Relaxed structures: GaAs0.3125Sb0.6875/AlAs on In0.235Ga0.765As(001)

Each layer is strained to the substrate's lattice, and an alloy is one quasirandom cell.

Bulk GaAs0.3125Sb0.6875, strained in its (001) plane (5 As, 16 Ga and 11 Sb atoms), relaxed in r2SCAN+rVV10:
32
Lattice="8.136 0 0 0 8.136 0 0 0 12.305" pbc="T T T"
Ga 4.07 4.066 0.81
Ga 8.134 4.081 0.786
Ga 3.953 0.001 0.886
Ga 0.108 8.12 0.864
Sb 2.019 4.079 2.373
Sb 6.118 4.088 2.383
As 2.015 8.112 2.396
Sb 6.114 8.12 2.386
Ga 1.952 1.945 3.842
Ga 2.028 6.176 3.925
Ga 6.207 2.048 3.952
Ga 6.102 6.091 4.03
As 0.046 2.04 5.381
Sb 4.044 2.037 5.382
As 0.031 6.102 5.383
As 4.033 6.094 5.385
Ga 0.01 0.002 6.755
Ga 0.09 4.075 6.825
Ga 4.069 8.039 6.836
Ga 3.966 4.157 6.903
As 2.012 4.088 8.37
Sb 6.112 4.085 8.399
Sb 2.019 8.126 8.383
Sb 6.125 8.122 8.38
Ga 2.033 2.135 9.86
Ga 2.018 6.009 9.881
Ga 6.098 2.016 9.979
Ga 6.114 6.123 10.003
Sb 0.036 2.025 11.533
Sb 4.026 2.026 11.535
Sb 0.039 6.111 11.535
Sb 4.027 6.11 11.538

Bulk AlAs, strained in its (001) plane (AlAs), relaxed in r2SCAN+rVV10:
{"group": "I-4m2", "cell": {"a": 4.068, "c": 5.579}, "sites": [["Al", "2d", 0, 0.5, 0.75], ["As", "2b", 0, 0, 0.5]]}

A superlattice of the two layers (24 Al, 33 As, 24 Ga and 15 Sb atoms), relaxed in r2SCAN:
96
Lattice="8.136 0 0 0 8.136 0 0 0 35.2146" pbc="T T T"
Ga 0.002 4.095 0.72
Ga 4.065 4.065 0.765
Ga 0.068 8.107 0.846
Ga 3.991 8.135 0.881
Sb 2.013 4.081 2.336
Sb 6.124 4.092 2.345
As 2.011 8.108 2.355
Sb 6.116 8.117 2.415
Ga 1.95 1.943 3.812
Ga 6.211 2.066 3.942
Ga 2.027 6.175 3.899
Ga 6.101 6.074 4.028
As 0.052 2.043 5.372
Sb 4.04 2.04 5.368
As 0.035 6.096 5.378
As 4.027 6.088 5.38
Ga 0.013 0.001 6.752
Ga 0.089 4.073 6.832
Ga 4.066 8.04 6.831
Ga 3.964 4.152 6.905
As 2.012 4.088 8.38
Sb 6.109 4.083 8.412
Sb 2.02 8.128 8.392
Sb 6.124 8.12 8.384
Ga 2.032 2.14 9.878
Ga 2.021 6.007 9.895
Ga 6.097 2.011 9.997
Ga 6.112 6.125 10.022
Sb 0.037 2.029 11.56
Sb 4.023 2.031 11.562
Sb 0.043 6.106 11.556
Sb 4.025 6.105 11.566
Ga 8.127 4.084 13.132
Ga 3.939 0.002 13.217
Ga 4.075 4.065 13.162
Ga 0.119 8.116 13.192
Sb 2.016 4.08 14.729
As 2.011 8.113 14.75
Sb 6.114 8.121 14.692
Sb 6.12 4.089 14.751
Ga 1.946 1.945 16.211
Ga 6.209 2.018 16.291
Ga 2.028 6.177 16.294
Ga 6.102 6.127 16.369
Sb 4.056 2.015 17.737
As 0.029 2.012 17.755
As 0.016 6.124 17.751
As 4.048 6.128 17.753
Al 0.021 4.075 19.141
Al 4.05 4.168 19.226
Al 0.004 8.13 19.18
Al 4.067 8.044 19.27
As 2.013 4.088 20.609
As 6.125 4.086 20.573
As 2.013 8.119 20.625
As 6.127 8.118 20.617
Al 2.033 2.038 21.998
Al 6.105 2.043 21.985
Al 2.011 6.1 22.034
Al 6.128 6.093 22.019
As 4.072 2.038 23.393
As 8.134 2.038 23.401
As 4.073 6.099 23.4
As 8.134 6.099 23.444
Al 4.071 0.001 24.801
Al 8.135 0.009 24.817
Al 0 4.059 24.821
Al 4.07 4.067 24.805
As 2.038 0.003 26.212
As 6.099 0.003 26.212
As 2.039 4.065 26.21
As 6.099 4.065 26.211
Al 2.037 2.037 27.615
Al 6.101 2.036 27.613
Al 2.035 6.099 27.612
Al 6.102 6.1 27.61
As 4.071 2.039 29.012
As 8.134 2.039 29.014
As 4.071 6.097 29.014
As 8.134 6.097 29.013
Al 0 0 30.406
Al 4.069 0.003 30.401
Al 4.075 4.065 30.423
Al 8.129 4.067 30.427
As 2.038 0.004 31.796
As 6.098 0.003 31.8
As 2.037 4.063 31.816
As 6.098 4.064 31.85
Al 2.033 2.025 33.211
Al 6.101 2.007 33.236
Al 2.047 6.11 33.193
Al 6.091 6.128 33.22
As 0.012 2.003 34.621
As 4.053 2.003 34.625
As 0.014 6.134 34.57
As 4.055 6.129 34.623
